Relaxed surfaces of Pd5B3 (I4/mcm)

Miller indices refer to the conventional cell with roughly a = 5.7 Å, c = 11.5 Å. A slab's termination, or an adsorbate's site, needn't be the most stable one. Unless it was free, the lattice is the bulk crystal's, which may come from another functional.

A (001) slab (24 B and 40 Pd atoms), relaxed in r2SCAN with the first 20 atoms held:
64
Lattice="5.5511 0 0 0 11.1022 0 0 0 26.1606" pbc="T T F"
Pd 3.765 0.989 11.875
Pd 0.989 1.787 11.875
Pd 4.562 3.765 11.875
Pd 1.787 4.562 11.875
Pd 3.765 6.54 11.875
Pd 0.989 7.338 11.875
Pd 4.562 9.316 11.875
Pd 1.787 10.113 11.875
B 0 0 13.08
B 2.776 2.776 13.08
B 0 5.551 13.08
B 2.776 8.327 13.08
Pd 1.787 0.989 14.286
Pd 4.562 1.787 14.286
Pd 0.989 3.765 14.286
Pd 3.765 4.562 14.286
Pd 1.787 6.54 14.286
Pd 4.562 7.338 14.286
Pd 0.989 9.316 14.286
Pd 3.765 10.113 14.286
Pd 4.425 0.691 6.769
Pd 1.649 2.085 6.769
Pd 4.934 3.695 7.099
Pd 2.158 10.183 7.099
B 0.776 0.417 7.547
B 3.551 2.359 7.547
B 0.741 2.998 8.431
B 3.516 10.88 8.431
Pd 2.689 3.796 8.902
Pd 5.464 10.082 8.902
Pd 3.655 6.544 9.035
Pd 0.879 7.334 9.035
Pd 1.877 0.981 9.424
Pd 4.652 1.794 9.424
Pd 0.112 4.772 9.562
Pd 2.888 9.106 9.562
B 1.931 5.872 10.121
B 4.707 8.005 10.121
B 0.836 2.889 10.207
B 3.611 10.988 10.207
B 3.571 4.958 10.461
B 0.795 8.919 10.461
B 1.98 4.958 15.699
B 4.756 8.919 15.699
B 4.715 2.889 15.953
B 3.62 5.872 16.04
B 0.844 8.005 16.04
B 1.94 10.988 15.953
Pd 5.439 4.772 16.599
Pd 2.663 9.106 16.599
Pd 3.675 0.981 16.737
Pd 0.899 1.794 16.737
Pd 1.896 6.544 17.125
Pd 4.672 7.334 17.125
Pd 2.862 3.796 17.258
Pd 0.087 10.082 17.258
B 4.811 2.998 17.73
B 2.035 10.88 17.73
B 4.775 0.417 18.614
B 2 2.359 18.614
Pd 0.617 3.695 19.061
Pd 3.393 10.183 19.061
Pd 1.126 0.691 19.391
Pd 3.902 2.085 19.391

A (001) slab (24 B and 40 Pd atoms), relaxed in r2SCAN with the first 24 atoms held:
64
Lattice="5.5511 0 0 0 11.1022 0 0 0 24.3961" pbc="T T F"
Pd 0 0 11.316
B 2.155 0.621 11.316
B 4.931 2.155 11.316
Pd 2.776 2.776 11.316
B 0.621 3.396 11.316
B 3.396 4.931 11.316
Pd 0 5.551 11.316
B 2.155 6.172 11.316
B 4.931 7.706 11.316
Pd 2.776 8.327 11.316
B 0.621 8.947 11.316
B 3.396 10.482 11.316
Pd 3.765 0.989 13.08
Pd 0.989 1.787 13.08
Pd 4.562 3.765 13.08
Pd 1.787 4.562 13.08
Pd 3.765 6.54 13.08
Pd 0.989 7.338 13.08
Pd 4.562 9.316 13.08
Pd 1.787 10.113 13.08
B 0 0 14.286
B 2.776 2.776 14.286
B 0 5.551 14.286
B 2.776 8.327 14.286
Pd 0.569 4.091 7.23
Pd 0.573 9.64 7.236
Pd 5.27 1.285 7.271
Pd 3.351 4.954 7.303
Pd 5.271 6.839 7.265
Pd 3.351 10.506 7.31
Pd 2.498 2.2 7.383
Pd 2.5 7.749 7.378
B 4.323 3.115 7.514
B 4.322 8.665 7.516
B 1.526 0.356 7.844
B 1.528 5.905 7.853
Pd 3.755 0.964 9.646
Pd 1.009 1.774 9.625
Pd 4.584 3.697 9.562
Pd 1.811 4.593 9.607
Pd 3.751 6.511 9.646
Pd 1.006 7.321 9.62
Pd 4.587 9.247 9.563
Pd 1.813 10.148 9.615
Pd 1.903 0.75 15.348
Pd 4.701 1.762 15.439
Pd 1.634 6.352 15.358
Pd 1.187 3.599 15.538
Pd 3.884 4.547 15.48
Pd 4.478 7.363 15.688
Pd 4.361 10.123 15.686
Pd 2.042 8.888 16.249
B 0.04 8.875 16.803
B 0.688 7.259 17.046
B 2.738 10.884 17.053
B 4.132 0.613 17.416
Pd 2.934 2.457 17.478
B 3.493 4.503 17.532
Pd 5.44 5.328 17.606
Pd 0.662 10.804 17.569
B 5.165 1.841 17.668
B 0.711 3.027 17.73
B 1.776 4.275 17.842
Pd 2.515 6.32 17.842

A (103) slab (24 B and 40 Pd atoms), relaxed in r2SCAN with the first 23 atoms held:
64
Lattice="5.5511 0 0 -2.7755 10.2284 0 0 0 27.2879" pbc="T T F"
B 0.621 4.135 11.586
Pd -1.787 7.12 11.625
Pd 3.765 0.551 11.976
B 0 8.625 12.032
Pd 0.989 6.47 12.088
Pd -1.787 10.13 12.439
B 3.396 2.886 12.478
Pd 0 2.381 12.838
B 2.155 1.876 13.198
Pd -0.989 4.86 13.237
B 2.776 6.365 13.644
Pd 1.787 8.52 13.588
Pd 1.787 4.211 13.7
B 4.931 0.627 14.09
Pd -0.989 7.871 14.051
Pd 2.776 0.121 14.45
Pd 3.765 2.601 14.849
B -2.155 9.845 14.81
Pd 0.989 6.26 15.2
Pd 0.989 1.951 15.312
B 0 4.106 15.256
Pd 3.765 5.611 15.663
B 0.621 8.596 15.701
Pd 0.482 8.242 7.55
Pd -2.302 8.568 7.709
Pd 4.15 4.133 7.815
Pd 1.284 3.377 7.932
B 0.362 5.136 7.962
B -0.623 9.948 8.004
Pd 3.26 1.432 8.102
B 1.528 9.85 8.193
Pd 2.247 5.965 8.389
Pd 0.399 0.899 8.575
B 2.854 3.28 9.246
Pd -0.306 6.437 9.404
B 3.409 7.551 9.478
Pd -0.893 9.266 10.053
Pd 1.816 8.912 10.185
Pd 4.626 2.732 10.308
B 2.02 6.692 10.299
B 0.03 0.756 10.677
Pd 1.761 2.177 10.774
Pd 2.806 4.647 10.918
B -0.601 5.152 11.083
Pd 2.814 8.153 16.157
B -0.522 7.453 16.346
Pd 4.463 0.434 16.45
B 2.714 1.881 16.705
Pd 1.735 3.954 16.93
Pd 1.592 0.045 17.031
Pd 4.524 3.432 17.261
B -1.358 7.771 17.828
Pd -0.024 5.947 18.028
Pd 0.789 8.576 18.005
Pd 2.748 6.348 18.394
B 2.188 10.211 18.427
B 0.573 3.851 18.686
Pd 3.299 1.325 18.768
B 3.995 4.809 18.903
Pd 0.494 1.695 19.107
Pd -2.058 8.969 19.311
B 4.371 2.954 19.482
Pd 2.4 3.822 19.75
Pd -0.237 4.443 20.532

A (213) slab (30 B and 50 Pd atoms), relaxed in r2SCAN with the first 28 atoms held:
80
Lattice="7.12 0 0 2.1639 12.2225 0 0 0 24.2712" pbc="T T F"
Pd 0.238 1.305 10.258
B 7.434 10.029 10.295
Pd 2.792 5.808 10.821
B 5.27 1.588 11.347
Pd 5.346 10.312 11.383
B 3.39 11.724 11.526
B 1.71 2.633 11.638
Pd 7.358 6.174 11.612
Pd 3.953 3.531 11.686
Pd 4.575 7.565 11.831
Pd 2.792 9.59 11.873
Pd 8.129 11.616 11.915
Pd 3.182 0.784 12.133
Pd 6.587 3.427 12.06
B 1.71 4.324 12.108
B 2.194 7.457 12.219
B 5.27 5.37 12.399
Pd 7.358 8.869 12.362
Pd 0.628 1.149 12.924
Pd 3.182 5.652 13.487
B 5.27 9.151 13.45
B 8.346 7.064 13.63
Pd 5.194 1.515 13.716
B 8.83 10.197 13.741
Pd 3.953 11.094 13.789
Pd 2.411 2.906 13.934
Pd 7.748 4.931 13.976
Pd 5.965 6.956 14.018
Pd 5.011 10.557 6.911
Pd 4.631 7.362 7.084
Pd 2.555 9.214 7.124
B 3.005 11.24 7.308
Pd 3.379 3.454 7.402
Pd 7.477 7.471 7.365
B 6.03 8.871 7.407
Pd 6.339 5.038 7.512
B 6.381 12.055 7.486
Pd 6.439 0.491 7.628
B 4.214 1.481 7.828
Pd 2.034 0.703 7.894
B 4.403 5.315 7.868
Pd 2.471 6.079 8.2
Pd 7.415 10.279 8.211
B 0.406 2.255 8.413
B 3.411 8.087 8.614
Pd 5.464 2.733 8.997
B 7.326 6.245 9.131
B 3.583 4.361 9.282
Pd 3.208 10.735 9.43
Pd 0.828 4.17 9.501
Pd 5.922 8.294 9.504
Pd 4.392 0.129 9.768
Pd 2.715 2.347 9.776
Pd 1.528 8.176 9.89
Pd 5.345 5.42 10.038
B 3.878 8.658 10.144
B 2.305 0.07 10.191
Pd 6.669 10.843 14.1
Pd 3.26 8.448 14.233
Pd 5.224 4.158 14.262
B 3.163 0.954 14.38
B 3.562 4.468 15.436
B 5.957 2.348 15.733
Pd 8.249 7.197 15.703
Pd 0.883 1.651 15.799
B 7.027 3.706 15.804
Pd 5.629 8.931 15.846
Pd 8.623 9.963 15.757
Pd 3.864 2.292 16.085
Pd 5.035 11.997 16.113
B 7.093 5.399 16.217
Pd 3.924 6.631 16.162
B 6.038 6.768 16.194
B 6.677 10.703 16.212
Pd 5.778 0.231 16.253
B 2.919 8.403 16.319
B 2.843 11.76 16.337
Pd 1.879 4.36 16.495
Pd 5.279 4.486 16.911
Pd 3.626 10.027 17.344

A (112) slab (24 B and 40 Pd atoms), relaxed in r2SCAN with the first 22 atoms held:
64
Lattice="7.12 0 0 0 7.8504 0 0 0 26.8413" pbc="T T F"
B 5.554 1.963 11.341
Pd 0.39 0.564 11.582
Pd 0.39 3.361 11.582
Pd 3.173 1.963 11.744
Pd 4.956 0 12.246
Pd 4.956 3.925 12.246
Pd 6.739 5.888 12.749
Pd 2.402 4.489 12.911
Pd 2.402 7.286 12.911
B 4.358 5.888 13.152
Pd 6.117 1.963 13.69
B 0.314 0 13.884
B 3.874 1.085 13.884
B 3.874 2.84 13.884
B 0.314 3.925 13.884
Pd 1.631 1.963 14.078
B 3.39 5.888 14.616
Pd 5.346 4.489 14.857
Pd 5.346 7.286 14.857
Pd 1.009 5.888 15.019
Pd 2.792 0 15.521
Pd 2.792 3.925 15.521
Pd 0.487 4.447 7.056
Pd 0.487 7.329 7.056
B 1.805 1.104 7.456
Pd 3.842 1.963 7.538
B 1.805 2.821 7.456
B 5.739 0.052 7.652
B 5.739 3.873 7.652
Pd 6.734 1.963 7.774
B 1.318 5.888 8.267
Pd 5.489 5.888 8.343
Pd 2.763 4.378 8.635
Pd 2.763 7.397 8.635
Pd 5.198 0.508 9.627
Pd 1.72 1.963 9.555
Pd 5.198 3.418 9.627
B 6.799 1.963 9.978
Pd 1.142 5.888 10.373
B 6.137 5.047 10.642
B 6.137 6.729 10.642
Pd 3.869 5.888 10.748
B 2.446 3.962 10.766
B 2.446 7.814 10.766
Pd 4.563 1.963 16.217
Pd 0.262 0.533 16.255
Pd 0.262 3.392 16.255
B 2.038 1.963 16.377
Pd 3.906 5.888 16.844
B 5.303 0.078 17.005
B 5.303 3.847 17.005
Pd 6.591 5.888 17.281
B 1.466 4.957 17.469
B 1.466 6.818 17.469
Pd 2.56 0.659 18.098
Pd 2.56 3.266 18.098
Pd 6.152 1.963 18.42
B 1.001 1.963 18.892
Pd 4.855 4.357 18.978
Pd 4.855 7.419 18.978
Pd 2.478 5.888 19.124
Pd 0.389 4.212 19.306
Pd 0.389 7.564 19.306
B 6.199 5.888 19.447
